Relaxed structures from a DFT study of Re on Mo's site at the 1/2⟨111⟩ edge dislocation in Mo (Im-3m)

They can include metastable forms and reference structures, such as a clean host or a free molecule. Learned potentials proposed many of the starting structures, and made any amorphous part.

The defect in the dipole's cell (Mo608Re), relaxed in PBEsol with the first 428 atoms held:
609
Lattice="39.4671 0 0 0.48 30.9928 -2.5555 0 0 7.6665" pbc="T T T"
Mo 0.737 15.525 -1.279
Mo 19.166 15.548 -1.276
Mo 3.352 15.666 -1.283
Mo 16.553 15.688 -1.271
Mo 5.978 15.79 -1.285
Mo 13.926 15.808 -1.269
Mo 8.623 15.868 -1.281
Mo 11.278 15.875 -1.274
Mo 19.305 20.083 -1.265
Mo 3.249 20.169 -1.292
Mo 16.651 20.191 -1.264
Mo 5.921 20.255 -1.288
Mo 8.605 20.305 -1.281
Mo 11.294 20.31 -1.274
Mo 13.979 20.27 -1.267
Mo 19.516 24.539 -1.283
Mo 3.116 24.606 -1.279
Mo 16.776 24.633 -1.279
Mo 5.853 24.684 -1.278
Mo 8.585 24.732 -1.278
Mo 11.314 24.739 -1.277
Mo 14.043 24.704 -1.277
Mo 39.632 28.833 -1.274
Mo 19.711 28.874 -1.284
Mo 2.982 28.958 -1.275
Mo 16.897 29.002 -1.282
Mo 5.782 29.067 -1.276
Mo 8.563 29.141 -1.276
Mo 14.105 29.103 -1.283
Mo 11.332 29.156 -1.281
Mo 7.921 9.15 -0.061
Mo 0.536 0.027 -0.001
Mo 17.433 0.123 -0.001
Mo 3.369 0.162 -0.002
Mo 6.193 0.287 -0.003
Mo 14.602 0.259 -0.001
Mo 8.998 0.365 -0.001
Mo 11.792 0.355 -0.001
Mo 26 4.092 0.002
Mo 28.751 4.053 -0.001
Mo 31.499 4.063 -0.003
Mo 34.255 4.121 -0.004
Mo 23.237 4.174 0.003
Mo 37.024 4.211 -0.005
Mo 0.342 4.321 -0.009
Mo 20.457 4.281 0.006
Mo 3.151 4.448 -0.015
Mo 17.654 4.41 0.012
Mo 6.005 4.602 -0.018
Mo 14.806 4.567 0.015
Mo 11.882 4.737 0
Mo 8.942 4.756 -0.001
Mo 26.061 8.509 -0.007
Mo 28.769 8.474 -0.003
Mo 31.477 8.481 0.001
Mo 34.185 8.527 0.005
Mo 23.36 8.578 -0.009
Mo 36.887 8.604 0.007
Mo 20.668 8.673 -0.008
Mo 39.581 8.703 0.005
Mo 2.783 8.817 0
Mo 17.996 8.785 -0.003
Mo 15.368 8.926 0.015
Mo 5.402 8.957 -0.021
Mo 10.372 9.237 0.008
Mo 23.472 13.054 -0.015
Mo 20.845 13.179 -0.012
Mo 39.395 13.207 0.009
Mo 2.541 13.349 0.006
Mo 18.233 13.32 -0.008
Mo 5.145 13.5 0.004
Mo 15.631 13.474 -0.004
Mo 7.76 13.626 0.002
Mo 13.021 13.609 -0.001
Mo 10.391 13.67 0
Mo 2.426 17.883 -0.013
Mo 18.353 17.864 0.012
Mo 5.066 17.995 -0.012
Mo 15.719 17.981 0.014
Mo 7.724 18.072 -0.007
Mo 10.396 18.096 0.002
Mo 13.065 18.064 0.01
Mo 2.286 22.367 -0.008
Mo 15.813 22.448 0.007
Mo 18.508 22.36 0.006
Mo 4.986 22.452 -0.007
Mo 7.693 22.509 -0.004
Mo 10.401 22.529 0.001
Mo 13.109 22.507 0.004
Mo 2.124 26.756 0.004
Mo 18.688 26.756 -0.007
Mo 4.898 26.854 0.002
Mo 7.657 26.924 0.001
Mo 10.407 26.95 0
Mo 13.156 26.926 -0.003
Mo 15.914 26.857 -0.004
Mo 24.531 30.783 -0.001
Mo 21.696 30.924 -0.001
Mo 38.594 30.931 -0.001
Mo 12.836 9.119 0.058
Mo 4.847 6.682 1.25
Mo 7.726 6.818 1.226
Mo 30.587 1.847 1.276
Mo 25.041 1.926 1.281
Mo 27.819 1.855 1.279
Mo 33.362 1.905 1.274
Mo 22.242 2.038 1.281
Mo 36.157 2.006 1.274
Mo 38.969 2.127 1.272
Mo 19.421 2.17 1.283
Mo 2.33 2.26 1.269
Mo 16.58 2.319 1.285
Mo 5.179 2.408 1.269
Mo 8.033 2.543 1.271
Mo 13.721 2.477 1.281
Mo 10.875 2.571 1.279
Mo 25.12 6.316 1.276
Mo 27.85 6.268 1.276
Mo 30.578 6.262 1.276
Mo 33.309 6.298 1.277
Mo 22.385 6.396 1.278
Mo 36.044 6.367 1.277
Mo 19.643 6.496 1.283
Mo 38.785 6.46 1.275
Mo 2.066 6.567 1.267
Mo 16.886 6.612 1.296
Mo 14.068 6.742 1.31
Mo 11.056 6.852 1.3
Mo 27.882 10.699 1.27
Mo 30.571 10.69 1.277
Mo 33.258 10.725 1.284
Mo 22.534 10.842 1.262
Mo 25.2 10.752 1.264
Mo 35.934 10.801 1.29
Mo 38.594 10.906 1.29
Mo 1.764 11.03 1.288
Mo 19.887 10.957 1.265
Mo 17.268 11.093 1.27
Mo 4.369 11.178 1.281
Mo 14.681 11.264 1.281
Mo 6.945 11.353 1.271
Mo 12.107 11.42 1.286
Mo 9.524 11.462 1.274
Mo 20.036 15.499 1.276
Mo 1.608 15.573 1.275
Mo 17.425 15.642 1.284
Mo 4.225 15.71 1.271
Mo 6.857 15.822 1.271
Mo 14.804 15.772 1.287
Mo 9.509 15.879 1.276
Mo 12.163 15.86 1.284
Mo 4.138 20.201 1.263
Mo 14.872 20.248 1.29
Mo 17.538 20.157 1.291
Mo 6.814 20.276 1.27
Mo 9.502 20.311 1.276
Mo 12.19 20.302 1.284
Mo 4.029 24.635 1.277
Mo 17.689 24.604 1.276
Mo 6.765 24.704 1.276
Mo 9.495 24.739 1.278
Mo 12.223 24.732 1.278
Mo 14.953 24.684 1.278
Mo 20.653 28.828 1.27
Mo 1.106 28.876 1.282
Mo 3.917 28.997 1.28
Mo 17.833 28.961 1.272
Mo 6.712 29.097 1.28
Mo 12.255 29.145 1.275
Mo 15.033 29.074 1.272
Mo 9.486 29.154 1.278
Mo 37.95 4.246 2.55
Mo 1.275 4.361 2.545
Mo 4.096 4.495 2.539
Mo 6.971 4.659 2.537
Mo 26.964 8.493 2.55
Mo 21.564 8.639 2.547
Mo 24.26 8.552 2.547
Mo 6.254 9.014 2.521
Mo 8.748 9.203 2.507
Mo 21.718 13.135 2.542
Mo 19.102 13.271 2.546
Mo 3.303 17.923 2.542
Mo 5.95 18.025 2.544
Mo 3.185 22.398 2.547
Mo 5.887 22.475 2.549
Mo 19.617 26.718 2.547
Mo 1.48 0.072 2.554
Mo 18.378 0.075 2.554
Mo 4.312 0.206 2.554
Mo 15.544 0.216 2.554
Mo 7.13 0.321 2.553
Mo 12.727 0.331 2.556
Mo 9.93 0.373 2.554
Mo 24.16 4.143 2.558
Mo 26.917 4.074 2.557
Mo 29.666 4.051 2.554
Mo 32.417 4.078 2.552
Mo 35.176 4.148 2.552
Mo 21.386 4.243 2.561
Mo 18.592 4.365 2.566
Mo 15.761 4.51 2.57
Mo 12.871 4.684 2.567
Mo 9.923 4.78 2.555
Mo 29.671 8.472 2.554
Mo 32.38 8.492 2.558
Mo 35.087 8.55 2.561
Mo 37.787 8.635 2.562
Mo 1.008 8.739 2.56
Mo 18.882 8.746 2.551
Mo 3.665 8.86 2.552
Mo 16.235 8.876 2.562
Mo 13.665 9.045 2.599
Mo 11.18 9.222 2.593
Mo 37.646 13.12 2.566
Mo 0.801 13.253 2.564
Mo 3.409 13.399 2.561
Mo 16.498 13.422 2.551
Mo 6.015 13.547 2.559
Mo 13.892 13.569 2.553
Mo 8.635 13.652 2.557
Mo 11.269 13.661 2.556
Mo 19.227 17.82 2.566
Mo 16.6 17.945 2.569
Mo 13.952 18.041 2.567
Mo 8.614 18.086 2.55
Mo 11.287 18.092 2.56
Mo 19.405 22.326 2.561
Mo 16.712 22.421 2.562
Mo 8.596 22.52 2.553
Mo 11.304 22.526 2.557
Mo 14.012 22.491 2.56
Mo 3.05 26.791 2.558
Mo 16.837 26.826 2.55
Mo 5.819 26.882 2.557
Mo 8.574 26.938 2.556
Mo 11.323 26.948 2.554
Mo 14.074 26.907 2.552
Mo 36.706 30.841 2.555
Mo 22.642 30.876 2.555
Mo 39.539 30.976 2.555
Mo 28.742 1.844 3.833
Mo 25.969 1.896 3.836
Mo 31.511 1.86 3.83
Mo 34.292 1.935 3.829
Mo 23.177 1.997 3.836
Mo 37.092 2.045 3.829
Mo 20.364 2.124 3.837
Mo 0.443 2.17 3.827
Mo 3.277 2.308 3.824
Mo 17.53 2.267 3.84
Mo 14.674 2.425 3.839
Mo 6.132 2.458 3.825
Mo 8.98 2.568 3.826
Mo 11.822 2.555 3.837
Mo 26.031 6.296 3.831
Mo 28.759 6.262 3.831
Mo 31.488 6.269 3.831
Mo 34.22 6.318 3.832
Mo 23.297 6.366 3.832
Mo 36.957 6.397 3.832
Mo 0.233 6.494 3.828
Mo 20.558 6.461 3.835
Mo 2.987 6.605 3.816
Mo 17.809 6.572 3.845
Mo 5.788 6.724 3.801
Mo 8.73 6.847 3.791
Mo 26.093 10.73 3.821
Mo 28.778 10.691 3.827
Mo 31.467 10.697 3.834
Mo 34.152 10.747 3.842
Mo 23.421 10.809 3.817
Mo 36.823 10.834 3.845
Mo 20.767 10.916 3.819
Mo 39.476 10.945 3.845
Mo 18.138 11.045 3.824
Mo 2.636 11.076 3.842
Mo 5.231 11.236 3.833
Mo 15.54 11.203 3.832
Mo 7.805 11.399 3.826
Mo 12.967 11.376 3.841
Mo 10.387 11.468 3.835
Mo 20.905 15.451 3.829
Mo 2.48 15.62 3.828
Mo 18.296 15.595 3.837
Mo 15.679 15.732 3.841
Mo 5.101 15.752 3.825
Mo 7.739 15.848 3.828
Mo 13.045 15.837 3.841
Mo 10.394 15.881 3.835
Mo 2.362 20.134 3.819
Mo 18.423 20.121 3.846
Mo 5.028 20.23 3.821
Mo 15.762 20.221 3.846
Mo 7.709 20.293 3.827
Mo 10.398 20.313 3.834
Mo 13.085 20.288 3.841
Mo 2.202 24.575 3.833
Mo 18.602 24.572 3.83
Mo 4.942 24.661 3.832
Mo 7.675 24.72 3.832
Mo 10.405 24.741 3.833
Mo 13.133 24.72 3.833
Mo 15.864 24.66 3.832
Mo 21.598 28.781 3.825
Mo 2.045 28.918 3.836
Mo 18.771 28.919 3.827
Mo 4.851 29.034 3.835
Mo 15.964 29.04 3.828
Mo 7.638 29.122 3.835
Mo 13.179 29.128 3.829
Mo 10.409 29.159 3.832
Mo 15.018 6.695 3.86
Mo 12.106 6.833 3.881
Mo 19.324 0.027 5.11
Mo 2.425 0.117 5.11
Mo 5.254 0.248 5.109
Mo 16.488 0.17 5.109
Mo 8.065 0.348 5.109
Mo 13.663 0.298 5.111
Mo 10.86 0.369 5.109
Mo 25.081 4.116 5.113
Mo 27.834 4.061 5.111
Mo 30.582 4.054 5.108
Mo 33.335 4.097 5.107
Mo 22.313 4.207 5.115
Mo 36.099 4.179 5.106
Mo 19.526 4.322 5.119
Mo 38.878 4.283 5.103
Mo 2.211 4.403 5.099
Mo 5.047 4.546 5.093
Mo 16.71 4.458 5.126
Mo 13.843 4.626 5.127
Mo 7.948 4.712 5.099
Mo 10.895 4.772 5.108
Mo 25.16 8.528 5.103
Mo 27.866 8.482 5.106
Mo 30.574 8.474 5.11
Mo 33.283 8.508 5.114
Mo 22.462 8.607 5.102
Mo 35.988 8.576 5.117
Mo 19.774 8.708 5.104
Mo 38.685 8.668 5.117
Mo 1.898 8.776 5.114
Mo 17.114 8.829 5.112
Mo 4.54 8.907 5.101
Mo 14.512 8.981 5.139
Mo 7.095 9.082 5.061
Mo 9.574 9.234 5.087
Mo 22.594 13.093 5.096
Mo 19.972 13.224 5.099
Mo 38.521 13.163 5.121
Mo 1.672 13.3 5.119
Mo 4.277 13.45 5.115
Mo 17.365 13.37 5.104
Mo 14.762 13.523 5.107
Mo 6.886 13.59 5.114
Mo 12.146 13.64 5.111
Mo 9.513 13.667 5.112
Mo 1.55 17.84 5.099
Mo 20.099 17.774 5.12
Mo 17.478 17.906 5.124
Mo 4.184 17.96 5.098
Mo 14.837 18.013 5.123
Mo 6.836 18.051 5.101
Mo 9.504 18.094 5.109
Mo 12.177 18.081 5.118
Mo 4.085 22.426 5.103
Mo 17.611 22.392 5.118
Mo 6.79 22.494 5.105
Mo 9.499 22.527 5.11
Mo 12.207 22.519 5.113
Mo 14.913 22.471 5.117
Mo 1.196 26.72 5.116
Mo 20.548 26.677 5.101
Mo 3.974 26.824 5.113
Mo 17.761 26.792 5.105
Mo 6.739 26.905 5.112
Mo 9.491 26.947 5.111
Mo 12.239 26.94 5.108
Mo 14.993 26.884 5.107
Mo 23.587 30.829 5.11
Mo 37.65 30.886 5.111
Mo 20.75 30.972 5.11
Mo 12.011 9.179 5.168
Mo 6.746 6.771 6.35
Mo 29.665 1.842 6.388
Mo 26.895 1.872 6.391
Mo 32.435 1.88 6.385
Mo 24.11 1.959 6.391
Mo 35.223 1.969 6.385
Mo 21.304 2.08 6.392
Mo 38.03 2.085 6.383
Mo 1.385 2.214 6.382
Mo 18.477 2.218 6.394
Mo 4.227 2.357 6.38
Mo 15.628 2.372 6.396
Mo 7.084 2.505 6.384
Mo 12.77 2.521 6.391
Mo 9.927 2.575 6.386
Mo 24.209 6.34 6.387
Mo 26.94 6.28 6.386
Mo 29.668 6.26 6.387
Mo 32.398 6.281 6.387
Mo 35.132 6.341 6.387
Mo 21.472 6.427 6.389
Mo 37.871 6.428 6.387
Mo 1.149 6.53 6.381
Mo 18.727 6.533 6.397
Mo 3.913 6.644 6.367
Mo 15.956 6.653 6.412
Mo 13.098 6.794 6.433
Mo 9.837 6.851 6.375
Mo 26.987 10.712 6.378
Mo 29.674 10.688 6.385
Mo 32.363 10.709 6.392
Mo 24.31 10.779 6.374
Mo 35.044 10.772 6.399
Mo 21.649 10.878 6.373
Mo 37.71 10.868 6.401
Mo 0.888 10.987 6.401
Mo 19.011 11 6.377
Mo 3.505 11.125 6.396
Mo 16.403 11.146 6.383
Mo 6.089 11.297 6.385
Mo 13.826 11.325 6.396
Mo 8.665 11.438 6.381
Mo 11.248 11.452 6.396
Mo 29.689 19.533 -1.28
Mo 27.109 19.632 -1.292
Mo 32.271 19.602 -1.271
Mo 24.535 19.801 -1.278
Mo 34.845 19.765 -1.277
Mo 37.44 19.925 -1.287
Mo 21.936 19.954 -1.27
Mo 0.597 20.057 -1.292
Mo 31.316 24.123 -1.256
Mo 27.938 24.178 -1.324
Mo 25.049 24.307 -1.307
Mo 22.263 24.426 -1.292
Mo 37.086 24.399 -1.262
Mo 39.841 24.509 -1.275
Mo 28.251 28.445 -1.284
Mo 31.09 28.427 -1.274
Mo 33.937 28.538 -1.273
Mo 25.398 28.577 -1.285
Mo 22.543 28.733 -1.286
Mo 36.795 28.694 -1.271
Mo 34.282 24.277 -1.246
Mo 28.907 21.786 -0.066
Mo 28.785 12.909 -0.007
Mo 31.458 12.916 0.003
Mo 26.12 12.961 -0.013
Mo 34.122 12.976 0.009
Mo 36.768 13.079 0.012
Mo 28.802 17.339 0
Mo 26.181 17.436 0
Mo 31.436 17.35 -0.003
Mo 34.058 17.455 -0.007
Mo 23.576 17.579 0.003
Mo 36.664 17.602 -0.006
Mo 20.971 17.728 0.008
Mo 39.272 17.749 -0.01
Mo 31.337 21.788 0.048
Mo 26.417 21.964 -0.048
Mo 33.825 21.984 0.039
Mo 23.84 22.125 -0.009
Mo 36.412 22.142 0.004
Mo 21.191 22.253 0.002
Mo 39.067 22.264 -0.006
Mo 30.145 26.21 -0.002
Mo 27.194 26.322 -0.014
Mo 33.088 26.33 0.011
Mo 24.308 26.492 -0.018
Mo 35.975 26.506 0.014
Mo 21.481 26.635 -0.012
Mo 38.799 26.642 0.009
Mo 30.145 30.626 -0.001
Mo 27.348 30.669 -0.002
Mo 32.942 30.677 0
Mo 35.761 30.795 0
Mo 28.984 24.14 1.245
Mo 25.997 24.262 1.244
Mo 27.91 15.144 1.271
Mo 30.563 15.12 1.277
Mo 25.269 15.23 1.268
Mo 33.214 15.18 1.284
Mo 35.846 15.292 1.283
Mo 22.648 15.358 1.271
Mo 38.464 15.429 1.28
Mo 30.551 19.539 1.28
Mo 27.971 19.591 1.263
Mo 33.129 19.648 1.288
Mo 25.397 19.74 1.271
Mo 35.706 19.822 1.274
Mo 22.807 19.907 1.283
Mo 20.186 20.042 1.289
Mo 38.311 19.972 1.266
Mo 1.479 20.097 1.263
Mo 32.335 24.173 1.327
Mo 35.224 24.32 1.303
Mo 23.185 24.387 1.257
Mo 38.007 24.436 1.288
Mo 1.288 24.543 1.278
Mo 20.429 24.503 1.271
Mo 29.198 28.426 1.273
Mo 26.352 28.525 1.273
Mo 32.037 28.452 1.282
Mo 34.89 28.589 1.283
Mo 23.493 28.682 1.269
Mo 37.743 28.742 1.284
Mo 27.007 12.937 2.544
Mo 24.353 13.02 2.541
Mo 32.316 17.369 2.55
Mo 37.533 17.652 2.548
Mo 0.677 17.795 2.544
Mo 29.713 21.762 2.533
Mo 27.246 21.889 2.49
Mo 24.708 22.076 2.536
Mo 0.493 22.3 2.548
Mo 25.262 26.437 2.538
Mo 22.418 26.59 2.541
Mo 29.676 12.906 2.552
Mo 32.348 12.93 2.561
Mo 35.005 13.008 2.566
Mo 29.684 17.336 2.555
Mo 27.054 17.398 2.556
Mo 24.444 17.529 2.557
Mo 34.929 17.501 2.55
Mo 21.84 17.679 2.562
Mo 32.161 21.849 2.63
Mo 34.677 22.043 2.578
Mo 22.078 22.214 2.555
Mo 37.293 22.186 2.554
Mo 31.122 26.231 2.552
Mo 28.187 26.263 2.552
Mo 34.062 26.395 2.569
Mo 36.921 26.555 2.568
Mo 39.732 26.682 2.562
Mo 28.283 30.645 2.554
Mo 31.076 30.633 2.554
Mo 25.472 30.741 2.554
Mo 33.879 30.712 2.556
Mo 28.793 15.128 3.828
Mo 31.448 15.134 3.835
Mo 26.146 15.195 3.823
Mo 34.095 15.21 3.84
Mo 23.519 15.313 3.825
Mo 36.72 15.336 3.838
Mo 39.335 15.477 3.834
Mo 28.828 19.557 3.825
Mo 31.411 19.568 3.84
Mo 26.252 19.683 3.824
Mo 33.99 19.702 3.839
Mo 23.672 19.855 3.835
Mo 36.572 19.876 3.826
Mo 21.062 19.999 3.843
Mo 39.187 20.016 3.82
Mo 30.178 24.119 3.85
Mo 26.964 24.211 3.786
Mo 24.113 24.347 3.808
Mo 21.345 24.465 3.823
Mo 38.925 24.474 3.839
Mo 30.145 28.421 3.833
Mo 27.303 28.48 3.828
Mo 32.986 28.491 3.837
Mo 24.444 28.63 3.825
Mo 35.844 28.643 3.84
Mo 38.688 28.788 3.839
Mo 33.329 24.228 3.871
Mo 36.161 24.36 3.854
Mo 28.072 21.841 5.045
Mo 27.895 12.921 5.101
Mo 30.567 12.907 5.111
Mo 25.235 12.988 5.097
Mo 33.235 12.95 5.119
Mo 35.889 13.041 5.122
Mo 30.56 17.336 5.109
Mo 27.928 17.365 5.11
Mo 33.186 17.412 5.106
Mo 25.312 17.481 5.112
Mo 22.708 17.63 5.115
Mo 35.797 17.551 5.106
Mo 38.401 17.701 5.102
Re 30.52 21.736 5.125
Mo 25.562 22.023 5.08
Mo 35.545 22.094 5.123
Mo 22.961 22.171 5.108
Mo 38.177 22.227 5.107
Mo 1.389 22.335 5.103
Mo 20.299 22.29 5.115
Mo 29.172 26.224 5.112
Mo 32.11 26.272 5.115
Mo 26.224 26.38 5.091
Mo 23.361 26.543 5.094
Mo 35.022 26.453 5.126
Mo 37.862 26.6 5.122
Mo 29.215 30.63 5.11
Mo 26.411 30.702 5.109
Mo 32.007 30.651 5.111
Mo 34.819 30.752 5.111
Mo 32.996 21.921 5.164
Mo 29.678 15.12 6.386
Mo 27.026 15.165 6.379
Mo 32.332 15.154 6.392
Mo 34.971 15.25 6.396
Mo 24.393 15.27 6.379
Mo 21.776 15.404 6.383
Mo 37.592 15.382 6.392
